Relaxed structures: R-3m TlBiS2(10-14) on Fm-3m NaBr(100)

1 cell of TlBiS2(10-14) on 2 of NaBr(100), with [1-210] along [011]; the film is strained by +1.6% and −4.7% in the plane and +0.7% along its normal. The learned potential PET-MAD placed the film on the substrate, for up to three pairs of terminations. DFT then relaxed up to 6 Å on each side of the interface, with the rest of the substrate held and the rest of the film rigid, and the same atoms of each slab alone.

The interface (8 Bi, 14 Br, 14 Na, 16 S and 8 Tl atoms), relaxed in r2SCAN+rVV10:
60
Lattice="4.165 0 0 0 8.3299 0 0 0 56" pbc="T T F"
Br 2.084 2.077 6.866
Br 2.084 6.242 6.866
Na 0.003 4.162 6.995
Na 0.003 8.327 6.995
Na 2.091 2.085 9.857
Br 0 4.162 9.894
Na 2.091 6.25 9.857
Br 0 8.327 9.894
Na 0 0 12.826
Br 2.083 2.083 12.826
Na 0 4.165 12.826
Br 2.083 6.247 12.826
Br 0 0 15.772
Na 2.083 2.083 15.772
Br 0 4.165 15.772
Na 2.083 6.247 15.772
Na 0 0 18.717
Br 2.083 2.083 18.717
Na 0 4.165 18.717
Br 2.083 6.247 18.717
Na 2.079 2.098 21.633
Na 2.079 6.253 21.64
Br 4.162 0.018 21.685
Br 4.162 4.169 21.68
Br 2.075 2.134 24.584
Br 2.076 6.247 24.551
Na 4.158 4.21 24.709
Na 4.158 8.326 24.68
S 4.154 0.186 27.544
Bi 2.068 1.99 27.743
S 4.154 3.98 27.822
Tl 2.071 6.256 27.781
S 2.068 1.968 30.424
Bi 4.15 3.892 30.614
Tl 4.15 8.031 30.657
S 2.068 5.752 30.875
S 4.153 3.694 33.51
Tl 2.07 1.42 33.677
Bi 2.07 5.585 33.676
S 4.153 7.473 33.839
S 2.071 5.526 36.518
Tl 4.153 3.252 36.684
Bi 4.152 7.417 36.684
S 2.07 0.975 36.847
S 4.153 7.358 39.525
Bi 2.07 0.919 39.691
Tl 2.07 5.084 39.692
S 4.153 2.806 39.854
S 2.071 0.86 42.533
Bi 4.152 2.751 42.699
Tl 4.153 6.916 42.7
S 2.07 4.638 42.862
S 4.156 2.588 45.615
Tl 2.073 0.343 45.679
Bi 2.071 4.423 45.816
S 4.154 6.399 45.989
S 2.066 4.446 48.498
Bi 4.151 6.479 48.577
S 2.068 8.27 48.673
Tl 4.155 2.221 49.141

The strained slab of R-3m TlBiS2(10-14) alone (8 Bi, 16 S and 8 Tl atoms), relaxed in r2SCAN+rVV10:
32
Lattice="4.165 0 0 0 8.3299 0 0 0 35.84" pbc="T T F"
Tl 2.065 6.153 7.173
S 4.149 0.102 7.477
Bi 2.063 1.899 7.538
S 4.149 3.919 7.626
S 2.066 2.004 10.126
Bi 4.149 3.961 10.298
S 2.066 5.813 10.477
Tl 4.149 8.056 10.457
S 4.149 3.735 13.243
Tl 2.065 1.462 13.409
Bi 2.065 5.626 13.409
S 4.148 7.514 13.572
S 2.066 5.567 16.25
Tl 4.148 3.294 16.417
Bi 4.148 7.458 16.416
S 2.066 1.016 16.579
S 4.149 7.399 19.258
Bi 2.065 0.96 19.424
Tl 2.065 5.126 19.425
S 4.148 2.848 19.587
S 2.066 0.901 22.266
Bi 4.148 2.792 22.432
Tl 4.148 6.958 22.433
S 2.066 4.68 22.595
S 4.152 2.63 25.347
Tl 2.068 0.385 25.412
Bi 2.066 4.464 25.548
S 4.149 6.441 25.722
S 2.062 4.487 28.231
Bi 4.146 6.521 28.309
S 2.063 8.312 28.406
Tl 4.15 2.263 28.874
